Relaxed structures from a DFT study of As on Ga's site in InGaAs2 (P-4m2)

They can include metastable forms and reference structures, such as a clean host or a free molecule. Learned potentials proposed many of the starting structures, and made any amorphous part.

A periodic cell (129 As, 63 Ga and 64 In atoms, charge +1, net moment 1 μB), relaxed in DD-r2SCAN (8% exact exchange):
256
Lattice="-16.578 0 11.8196 16.578 0 11.8196 0 16.578 -11.8196" pbc="T T T"
As -0.009 14.493 -10.227
As 2.072 16.505 -7.463
As -2.085 16.57 -7.502
In -0.006 12.429 -5.911
In -4.16 16.576 -5.901
As -0.002 6.218 -4.318
As -4.146 10.361 -4.316
As -0.001 10.36 -4.316
As 4.145 10.36 -4.316
As -8.29 14.505 -4.315
As -4.147 14.503 -4.313
As 0 14.499 -4.313
As 4.144 14.499 -4.313
As 8.291 14.503 -4.313
Ga -2.073 6.222 -2.958
Ga 2.072 6.229 -2.966
Ga -6.217 10.361 -2.955
Ga -2.075 10.364 -2.957
Ga 2.072 10.367 -2.958
Ga 6.218 10.364 -2.957
Ga -6.22 14.504 -2.953
Ga -2.078 14.505 -2.952
Ga 2.072 14.508 -2.951
Ga 6.221 14.505 -2.952
Ga 10.364 14.504 -2.953
As -2.076 8.292 -1.596
As 2.072 8.294 -1.597
As -6.217 12.433 -1.594
As -2.073 12.434 -1.594
As 2.072 12.436 -1.594
As 6.217 12.434 -1.594
In -4.149 4.15 0.001
In 0.004 4.185 -0.025
In 4.14 4.185 -0.026
In -8.289 8.288 0
In -4.147 8.293 -0.001
In -0.003 8.304 -0.009
In 4.146 8.304 -0.009
In 8.29 8.293 -0.001
In -8.288 12.429 -0.001
In -4.146 12.434 0
In -0.001 12.438 -0.001
In 4.145 12.438 -0.001
In 8.289 12.434 0
In 12.431 12.429 -0.001
In -12.438 16.537 -0.025
In -8.285 16.572 0.002
In 12.428 16.572 0.001
As -4.158 2.072 1.59
As -0.073 2.072 1.553
As 4.217 2.072 1.553
As -8.29 6.217 1.595
As -4.149 6.22 1.594
As -0.009 6.229 1.592
As 4.152 6.229 1.592
As 8.293 6.22 1.594
As -12.433 10.356 1.594
As -8.289 10.36 1.594
As -4.146 10.362 1.595
As -0.001 10.366 1.594
As 4.145 10.366 1.594
As 8.289 10.362 1.595
As 12.432 10.36 1.595
As -12.425 14.493 1.592
As -8.285 14.502 1.594
As -4.144 14.505 1.595
As -0.001 14.506 1.595
As 4.144 14.506 1.595
As 8.288 14.505 1.595
As 12.429 14.502 1.594
Ga 2.072 6.269 2.92
Ga -14.506 14.454 2.92
Ga -2.124 2.072 2.991
As 2.072 2.072 2.955
Ga 6.268 2.072 2.991
Ga -10.362 6.216 2.955
Ga -6.222 6.219 2.957
Ga -2.084 6.228 2.955
Ga 6.227 6.228 2.955
Ga 10.365 6.219 2.957
Ga -10.36 10.357 2.953
Ga -6.217 10.361 2.955
Ga -2.075 10.365 2.953
Ga 2.072 10.374 2.951
Ga 6.218 10.366 2.953
Ga 10.361 10.361 2.955
Ga -10.35 14.494 2.955
Ga -6.213 14.504 2.957
Ga -2.072 14.506 2.955
Ga 2.072 14.509 2.954
Ga 6.216 14.506 2.955
Ga 10.356 14.504 2.957
Ga 14.494 14.495 2.955
As -6.222 4.145 4.316
As -2.085 4.153 4.318
As 6.228 4.153 4.318
As -10.361 8.288 4.315
As -6.218 8.29 4.316
As -2.076 8.293 4.316
As 2.072 8.303 4.321
As 6.22 8.293 4.316
As 10.362 8.29 4.316
As -14.506 12.42 4.321
As -10.358 12.429 4.316
As -6.216 12.433 4.316
As -2.073 12.434 4.315
As 2.072 12.438 4.316
As 6.217 12.434 4.315
As 10.36 12.433 4.316
As 14.502 12.429 4.316
As -10.349 16.569 4.318
As 2.071 4.218 4.357
In -0.041 0.004 5.936
In 4.185 0.004 5.936
In -8.294 4.145 5.911
In -4.161 4.147 5.919
In -0.042 4.14 5.936
In 4.184 4.14 5.935
In 8.304 4.147 5.919
In 12.437 4.145 5.911
In -12.433 8.29 5.907
In -8.29 8.289 5.91
In -4.149 8.291 5.911
In -0.006 8.293 5.909
In 4.15 8.293 5.909
In 8.293 8.291 5.911
In 12.433 8.29 5.91
In 16.576 8.29 5.907
In -12.428 12.429 5.909
In -8.285 12.432 5.911
In -4.144 12.433 5.91
In -0.002 12.432 5.907
In 4.145 12.432 5.907
In 8.288 12.433 5.91
In 12.429 12.432 5.911
In -8.274 16.575 5.919
In 0 16.576 5.906
In 4.144 16.576 5.906
As -12.433 2.072 7.5
As -8.292 2.072 7.505
As -4.15 2.072 7.507
As -0.003 2.072 7.52
As 4.146 2.072 7.52
As 8.293 2.072 7.507
As 12.435 2.072 7.505
As -12.433 6.218 7.502
As -8.29 6.217 7.504
As -4.148 6.22 7.506
As 0 6.224 7.507
As 4.144 6.224 7.507
As 8.291 6.22 7.506
As 12.433 6.217 7.504
As -8.289 10.361 7.504
As -4.146 10.362 7.504
As -0.001 10.362 7.504
As 4.145 10.362 7.504
As 8.289 10.362 7.504
As -4.145 14.505 7.504
As -0.002 14.505 7.502
As 4.145 14.505 7.502
Ga -10.364 2.072 8.861
Ga -6.223 2.072 8.869
Ga -2.085 2.072 8.876
Ga 2.072 2.072 8.881
Ga 6.229 2.072 8.876
Ga 10.366 2.072 8.868
Ga -10.361 6.222 8.862
Ga -6.22 6.219 8.867
Ga -2.078 6.217 8.868
Ga 2.072 6.214 8.869
Ga 6.222 6.217 8.868
Ga 10.363 6.219 8.867
Ga -6.217 10.361 8.865
Ga -2.075 10.358 8.863
Ga 2.072 10.356 8.861
Ga 6.218 10.358 8.863
Ga -2.073 14.5 8.862
Ga 2.072 14.493 8.854
Ga 6.217 14.5 8.862
As -10.355 0 10.223
As -6.217 -0.001 10.226
As -2.074 -0.001 10.228
As 2.072 -0.001 10.23
As 6.217 -0.001 10.228
As 10.36 -0.001 10.226
As -14.506 4.146 10.21
As -10.355 4.144 10.223
As -6.216 4.145 10.226
As -2.074 4.146 10.228
As 2.072 4.146 10.23
As 6.217 4.146 10.228
As 10.36 4.145 10.226
As 14.498 4.144 10.223
As -10.359 8.291 10.224
As -6.217 8.29 10.226
As -2.073 8.289 10.226
As 2.072 8.287 10.225
As 6.217 8.289 10.226
As 10.36 8.29 10.226
As -6.218 12.433 10.226
As -2.076 12.431 10.224
As 2.072 12.429 10.223
As 6.219 12.431 10.224
As 2.072 16.576 10.21
In -4.146 -0.001 11.822
In -0.003 0 11.823
In 4.146 0 11.823
In 8.29 -0.001 11.822
In -4.146 4.145 11.823
In -0.003 4.144 11.823
In 4.146 4.144 11.823
In 8.29 4.146 11.822
In -8.285 4.15 11.821
In -4.145 8.288 11.82
In -0.001 8.285 11.819
In 4.145 8.285 11.818
In -0.003 12.418 11.811
In 4.147 12.418 11.811
In 0.004 16.537 11.794
As -8.276 2.072 13.409
As -4.14 2.072 13.414
As 0.001 2.072 13.415
As 4.143 2.072 13.415
As 8.284 2.072 13.414
As -4.144 6.217 13.415
As -0.001 6.216 13.415
As 4.144 6.216 13.415
As -0.001 10.357 13.414
Ga -6.204 2.072 14.779
Ga -2.07 2.072 14.776
Ga 2.072 2.072 14.775
Ga 6.213 2.072 14.776
Ga 10.348 2.072 14.779
Ga -2.072 6.216 14.775
Ga 2.072 6.213 14.774
Ga 2.072 10.348 14.77
Ga -2.075 10.357 14.773
As -6.212 -0.001 16.136
As -2.072 0 16.135
As 2.072 0.001 16.134
As 6.216 0 16.135
As 10.356 -0.001 16.135
As -6.213 4.145 16.135
As -2.072 4.145 16.135
As 2.072 4.143 16.135
As 6.216 4.145 16.135
As -2.073 8.288 16.135
As 2.072 8.284 16.136
In -4.14 -0.001 17.731
In 8.284 -0.001 17.731
In 0 4.147 17.726
In 4.144 4.146 17.726
As -0.002 2.072 19.319
Ga -2.07 2.072 20.681
Ga 2.072 2.072 20.668
As -2.08 0 22.043

A periodic cell (129 As, 63 Ga and 64 In atoms), relaxed in DD-r2SCAN (8% exact exchange):
256
Lattice="-16.578 0 11.8196 16.578 0 11.8196 0 16.578 -11.8196" pbc="T T T"
As -0.003 14.497 -10.222
As 2.072 16.449 -7.452
As -2.082 16.576 -7.507
In -0.001 8.285 -5.908
In -4.146 12.433 -5.909
In -0.003 12.428 -5.907
In 4.146 12.428 -5.907
In -4.152 16.576 -5.909
In -0.022 16.563 -5.896
In 4.165 16.563 -5.896
As -0.001 6.215 -4.311
As -4.146 10.361 -4.316
As -0.002 10.357 -4.313
As 4.145 10.357 -4.313
As -8.285 14.501 -4.32
As -4.145 14.504 -4.315
As -0.008 14.494 -4.304
As 4.152 14.494 -4.304
As 8.289 14.504 -4.315
Ga 2.072 6.217 -2.95
Ga -6.217 10.361 -2.955
Ga -2.075 10.36 -2.953
Ga 2.072 10.361 -2.954
Ga 6.218 10.36 -2.953
Ga -6.216 14.503 -2.956
Ga 2.072 14.503 -2.954
Ga 10.359 14.503 -2.956
Ga -2.078 14.498 -2.948
Ga 6.221 14.498 -2.948
As -2.075 8.289 -1.594
As 2.072 8.29 -1.591
As -6.217 12.433 -1.594
As -2.078 12.429 -1.589
As 2.072 12.433 -1.592
As 6.221 12.429 -1.589
As -10.35 16.57 -1.605
In -0.015 4.166 -0.013
In -8.287 8.291 0.004
In -4.146 8.29 0
In -0.003 8.296 0
In 4.146 8.296 0
In 8.289 8.29 0
In -8.289 12.432 0
In -4.148 12.431 0.005
In -0.002 12.437 -0.001
In 4.146 12.437 -0.001
In 8.291 12.431 0.004
In 12.432 12.432 0
In -12.419 16.557 -0.013
In -8.284 16.576 -0.002
In 12.428 16.576 -0.002
As -0.129 2.072 1.542
As -4.193 2.072 1.588
As -8.292 6.216 1.594
As -4.148 6.217 1.594
As -0.003 6.225 1.597
As 4.146 6.225 1.597
As 8.292 6.217 1.594
As -12.434 10.355 1.595
As -8.289 10.363 1.597
As -4.145 10.36 1.597
As 0 10.367 1.595
As 4.144 10.367 1.595
As 8.289 10.36 1.597
As 12.433 10.363 1.597
As -12.432 14.497 1.597
As -8.286 14.505 1.594
As -4.143 14.507 1.594
As 0 14.509 1.593
As 4.143 14.509 1.593
As 8.286 14.507 1.594
As 12.43 14.505 1.594
Ga -2.143 2.072 2.959
As 2.072 2.072 2.955
Ga -6.221 6.215 2.955
Ga -2.078 6.222 2.955
Ga 6.221 6.222 2.955
Ga 2.072 6.287 2.951
Ga -10.363 10.358 2.956
Ga -6.217 10.361 2.955
Ga -2.072 10.364 2.955
Ga 2.072 10.394 2.956
Ga 6.215 10.364 2.955
Ga 10.36 10.361 2.955
Ga 14.506 10.358 2.955
Ga -14.506 14.435 2.951
Ga -10.356 14.5 2.955
Ga -6.214 14.507 2.955
Ga -2.071 14.508 2.955
Ga 2.072 14.52 2.955
Ga 6.214 14.508 2.955
Ga 10.357 14.507 2.955
Ga 14.5 14.5 2.955
As -6.224 4.144 4.315
As -2.082 4.147 4.313
As 6.225 4.147 4.313
As -10.363 8.287 4.316
As -6.216 8.289 4.313
As -2.073 8.292 4.317
As 2.072 8.337 4.322
As 6.217 8.292 4.317
As 10.359 8.289 4.313
As -14.506 12.385 4.322
As -10.361 12.43 4.317
As -6.219 12.433 4.313
As -2.072 12.436 4.316
As 6.215 12.436 4.316
As 10.362 12.433 4.313
As 14.505 12.43 4.317
As 2.072 12.456 4.318
As -10.353 16.576 4.313
As 2.072 4.273 4.368
In -12.435 4.144 5.913
In -8.293 4.146 5.911
In -4.152 4.147 5.91
In 8.295 4.147 5.91
In 12.436 4.146 5.911
In -0.022 4.159 5.923
In 4.165 4.159 5.923
In -12.434 8.285 5.912
In -8.287 8.292 5.906
In -4.146 8.29 5.91
In -0.003 8.294 5.913
In 4.146 8.294 5.913
In 8.289 8.29 5.91
In 12.43 8.292 5.906
In -8.288 12.432 5.91
In -4.147 12.431 5.906
In -0.001 12.437 5.912
In 4.144 12.437 5.912
In 8.291 12.431 5.906
In -8.283 16.575 5.91
In -4.142 16.576 5.911
In 8.285 16.576 5.911
As -12.434 2.072 7.508
As -8.289 2.072 7.503
As -4.146 2.072 7.501
As 0.002 2.072 7.498
As 4.142 2.072 7.497
As 8.289 2.072 7.501
As 12.432 2.072 7.503
As -12.434 6.215 7.509
As -8.285 6.222 7.499
As -4.146 6.218 7.504
As -0.009 6.228 7.515
As 4.152 6.228 7.515
As 8.289 6.218 7.504
As 12.428 6.222 7.499
As -8.289 10.361 7.504
As -4.146 10.362 7.504
As -0.002 10.365 7.507
As 4.145 10.365 7.507
As 8.289 10.362 7.504
As -4.15 14.501 7.499
As -0.001 14.507 7.509
As 4.144 14.507 7.509
Ga -14.506 2.072 8.867
Ga -10.359 2.072 8.865
Ga -6.217 2.072 8.864
Ga -2.074 2.072 8.86
Ga 2.072 2.072 8.863
Ga 6.217 2.072 8.86
Ga 10.36 2.072 8.864
Ga 14.502 2.072 8.864
Ga -10.354 6.222 8.858
Ga -6.216 6.219 8.864
Ga -2.078 6.224 8.872
Ga 2.072 6.219 8.865
Ga 6.222 6.224 8.872
Ga 10.359 6.219 8.864
Ga 14.497 6.222 8.858
Ga -6.217 10.361 8.865
Ga -2.075 10.363 8.866
Ga 2.072 10.362 8.866
Ga 6.218 10.362 8.866
Ga -2.08 14.5 8.858
Ga 2.072 14.505 8.87
Ga 6.224 14.5 8.858
As -6.213 -0.002 10.223
As -2.072 0 10.221
As 2.072 0 10.222
As 6.215 0 10.221
As 10.356 -0.002 10.223
As -14.506 4.142 10.232
As -6.213 4.146 10.223
As -2.071 4.144 10.221
As 2.072 4.145 10.222
As 6.215 4.144 10.221
As 10.357 4.146 10.223
As -10.35 4.152 10.215
As 14.494 4.152 10.214
As -10.36 8.289 10.226
As -6.217 8.29 10.226
As -2.078 8.293 10.231
As 2.072 8.29 10.227
As 6.221 8.293 10.23
As 10.36 8.29 10.226
As -6.218 12.433 10.226
As -2.075 12.433 10.226
As 2.072 12.432 10.229
As 6.218 12.433 10.226
As -2.084 16.57 10.215
In -4.141 0 11.818
In -0.001 0.001 11.817
In 4.144 0.001 11.817
In 8.285 0 11.818
In -8.284 4.147 11.817
In -4.141 4.144 11.818
In -0.001 4.144 11.817
In 4.144 4.144 11.817
In 8.285 4.144 11.818
In 12.428 4.147 11.817
In -12.419 4.166 11.806
In -4.148 8.291 11.824
In -0.003 8.286 11.819
In 4.146 8.286 11.819
In -0.003 12.427 11.82
In 4.146 12.427 11.819
In -0.015 16.556 11.806
As -12.305 2.072 13.362
As -8.242 2.072 13.408
As -4.123 2.072 13.412
As 0.007 2.072 13.411
As 4.137 2.072 13.411
As 8.266 2.072 13.412
As -4.143 6.216 13.414
As 0 6.213 13.413
As 4.143 6.213 13.413
As 0 10.355 13.414
Ga -10.291 2.072 14.779
Ga -6.185 2.072 14.774
Ga -2.059 2.072 14.775
Ga 2.072 2.072 14.775
Ga 6.202 2.072 14.775
Ga 10.328 2.072 14.774
Ga -6.214 6.215 14.774
Ga -2.071 6.215 14.775
Ga 2.072 6.203 14.774
Ga 6.214 6.215 14.775
Ga 2.072 10.328 14.776
As -6.211 0 16.135
As -2.069 0.001 16.137
As 2.072 0.007 16.139
As 6.213 0.001 16.137
As 10.354 0 16.135
As -6.211 4.144 16.135
As -2.069 4.144 16.137
As 2.072 4.137 16.139
As 6.213 4.144 16.137
As -2.072 8.287 16.136
As 2.072 8.267 16.138
In 0 0 17.733
In 4.143 0 17.733
In 0 4.145 17.733
As -0.001 2.072 19.328
As 2.072 0.002 22.052

The perfect supercell (128 As, 64 Ga and 64 In atoms), relaxed in r2SCAN:
256
Lattice="-16.6121 0 11.8449 16.6121 0 11.8449 0 16.6121 -11.8449" pbc="T T T"
As 0 14.536 -10.246
Ga -2.077 14.536 -8.884
Ga 2.076 14.536 -8.883
In -0.001 8.306 -5.922
In -4.154 12.459 -5.922
In -0.001 12.459 -5.922
In 4.152 12.459 -5.922
As -0.001 6.23 -4.324
As -4.154 10.383 -4.324
As -0.001 10.383 -4.324
As 4.153 10.383 -4.323
As -8.307 14.536 -4.324
As -4.154 14.536 -4.324
As -0.001 14.536 -4.323
As 4.152 14.536 -4.323
As 8.306 14.536 -4.324
Ga -2.077 6.229 -2.961
Ga 2.076 6.23 -2.961
Ga -6.23 10.383 -2.961
Ga -2.077 10.383 -2.961
Ga 2.076 10.383 -2.961
Ga 6.229 10.383 -2.961
Ga -10.383 14.536 -2.961
Ga -6.23 14.536 -2.961
Ga -2.077 14.536 -2.961
Ga 2.076 14.536 -2.961
Ga 6.229 14.536 -2.961
Ga 10.382 14.535 -2.961
As -2.077 8.306 -1.599
As 2.076 8.306 -1.598
As -6.23 12.459 -1.598
As -2.077 12.459 -1.598
As 2.076 12.459 -1.599
As 6.229 12.459 -1.598
In -0.001 0 0
In -4.154 4.153 0
In 0 4.153 0
In 4.153 4.153 0
In -8.307 8.306 0
In -4.154 8.306 0
In 0 8.306 0
In 4.153 8.306 0
In 8.305 8.306 0
In -12.46 12.459 0
In -8.307 12.459 0
In -4.153 12.459 0
In -0.001 12.459 0
In 4.152 12.459 0
In 8.306 12.459 0
In 12.459 12.459 0
As -4.154 2.077 1.599
As -0.001 2.077 1.599
As 4.153 2.076 1.599
As -8.307 6.23 1.599
As -4.154 6.23 1.599
As -0.001 6.23 1.599
As 4.152 6.229 1.599
As 8.305 6.229 1.599
As -12.46 10.383 1.599
As -8.307 10.382 1.599
As -4.154 10.383 1.599
As -0.001 10.383 1.599
As 4.152 10.382 1.599
As 8.305 10.383 1.599
As 12.458 10.383 1.599
As -12.46 14.536 1.599
As -8.307 14.536 1.599
As -4.154 14.535 1.599
As -0.001 14.536 1.599
As 4.152 14.535 1.599
As 8.305 14.536 1.599
As 12.458 14.536 1.599
Ga -6.23 2.076 2.961
Ga -2.077 2.077 2.962
Ga 2.076 2.076 2.961
Ga 6.229 2.077 2.962
Ga -10.383 6.229 2.961
Ga -6.23 6.23 2.962
Ga -2.077 6.229 2.961
Ga 2.076 6.23 2.961
Ga 6.229 6.229 2.961
Ga 10.382 6.23 2.961
Ga -14.536 10.383 2.962
Ga -10.383 10.382 2.961
Ga -6.23 10.383 2.961
Ga -2.077 10.383 2.961
Ga 2.076 10.383 2.962
Ga 6.229 10.383 2.962
Ga 10.382 10.383 2.961
Ga 14.535 10.383 2.961
Ga -10.383 14.536 2.961
Ga -6.23 14.536 2.961
Ga -2.077 14.536 2.961
Ga 2.076 14.536 2.961
Ga 6.229 14.536 2.961
Ga 10.382 14.536 2.962
As -2.077 0 4.324
As 2.076 0 4.324
As -6.23 4.153 4.324
As -2.077 4.153 4.324
As 2.076 4.153 4.324
As 6.229 4.153 4.324
As -10.383 8.306 4.324
As -6.23 8.306 4.324
As -2.077 8.306 4.324
As 2.076 8.306 4.324
As 6.229 8.306 4.324
As 10.382 8.306 4.324
As -14.536 12.459 4.324
As -10.383 12.459 4.324
As -6.23 12.459 4.324
As -2.077 12.459 4.324
As 2.076 12.459 4.324
As 6.229 12.459 4.324
As 10.382 12.459 4.324
As 14.535 12.459 4.324
In -8.307 0 5.923
In -4.154 0 5.923
In -0.001 0 5.923
In 4.152 0 5.923
In 8.305 0 5.922
In -12.46 4.153 5.923
In -8.307 4.153 5.923
In -4.154 4.153 5.923
In -0.001 4.153 5.923
In 4.152 4.153 5.923
In 8.305 4.153 5.923
In 12.458 4.153 5.923
In -12.46 8.306 5.923
In -8.307 8.306 5.923
In -4.154 8.306 5.923
In -0.001 8.306 5.923
In 4.152 8.306 5.923
In 8.305 8.306 5.923
In 12.458 8.306 5.923
In -8.307 12.459 5.923
In -4.154 12.459 5.923
In -0.001 12.459 5.923
In 4.152 12.459 5.923
In 8.305 12.459 5.923
As -12.46 2.077 7.522
As -8.307 2.077 7.521
As -4.154 2.077 7.521
As -0.001 2.077 7.521
As 4.152 2.076 7.521
As 8.306 2.076 7.521
As 12.459 2.076 7.521
As -12.46 6.23 7.521
As -8.307 6.23 7.521
As -4.154 6.23 7.521
As -0.001 6.23 7.521
As 4.153 6.23 7.521
As 8.306 6.23 7.521
As 12.459 6.229 7.521
As -8.307 10.383 7.521
As -4.154 10.383 7.521
As -0.001 10.383 7.521
As 4.153 10.383 7.521
As 8.305 10.383 7.522
As -4.154 14.535 7.521
As -0.001 14.536 7.522
As 4.152 14.536 7.521
Ga -14.536 2.076 8.884
Ga -10.383 2.076 8.884
Ga -6.23 2.077 8.884
Ga -2.077 2.076 8.884
Ga 2.076 2.077 8.884
Ga 6.229 2.076 8.884
Ga 10.382 2.076 8.884
Ga 14.535 2.076 8.884
Ga -10.383 6.229 8.884
Ga -6.23 6.23 8.884
Ga -2.077 6.229 8.884
Ga 2.076 6.23 8.884
Ga 6.229 6.229 8.884
Ga 10.382 6.23 8.884
Ga -6.23 10.383 8.884
Ga -2.077 10.382 8.884
Ga 2.076 10.383 8.884
Ga 6.229 10.383 8.884
Ga -2.077 14.536 8.884
Ga 2.076 14.536 8.884
As -10.383 0 10.247
As -6.23 0 10.246
As -2.077 0 10.246
As 2.076 0 10.247
As 6.229 0 10.246
As 10.382 0 10.246
As -14.536 4.153 10.246
As -10.383 4.153 10.246
As -6.23 4.153 10.246
As -2.077 4.153 10.246
As 2.076 4.153 10.246
As 6.229 4.153 10.246
As 10.382 4.153 10.246
As 14.535 4.153 10.247
As -10.383 8.306 10.246
As -6.23 8.306 10.247
As -2.077 8.306 10.246
As 2.076 8.306 10.246
As 6.229 8.306 10.246
As 10.382 8.306 10.246
As -6.23 12.459 10.246
As -2.077 12.459 10.246
As 2.076 12.459 10.246
As 6.229 12.459 10.246
In -12.46 0 11.845
In -8.306 0 11.845
In -4.154 0 11.845
In -0.001 0 11.845
In 4.153 0 11.845
In 8.306 0 11.845
In 12.459 0 11.845
In -8.307 4.153 11.845
In -4.154 4.153 11.845
In -0.001 4.153 11.845
In 4.152 4.153 11.845
In 8.306 4.153 11.845
In -4.154 8.306 11.845
In 0 8.306 11.845
In 4.153 8.306 11.845
In -0.001 12.459 11.845
As -8.307 2.076 13.444
As -4.154 2.077 13.444
As 0 2.077 13.444
As 4.153 2.077 13.444
As 8.305 2.076 13.444
As -4.154 6.229 13.444
As -0.001 6.23 13.444
As 4.152 6.23 13.444
As -0.001 10.383 13.444
Ga -6.23 2.077 14.806
Ga -2.077 2.077 14.806
Ga 2.076 2.076 14.806
Ga 6.229 2.076 14.806
Ga -2.077 6.229 14.806
Ga 2.076 6.229 14.806
As -10.383 0 16.169
As -6.23 0 16.169
As -2.077 0 16.169
As 2.076 0 16.169
As 6.229 0 16.169
As 10.382 0 16.169
As -6.23 4.153 16.169
As -2.077 4.153 16.169
As 2.076 4.153 16.169
As 6.229 4.153 16.169
As -2.077 8.306 16.169
As 2.076 8.306 16.169
In -4.154 0 17.768
In -0.001 0 17.767
In 4.152 0 17.768
In 0 4.153 17.768
As -0.001 2.076 19.366
As -2.077 0 22.091
As 2.076 0 22.091
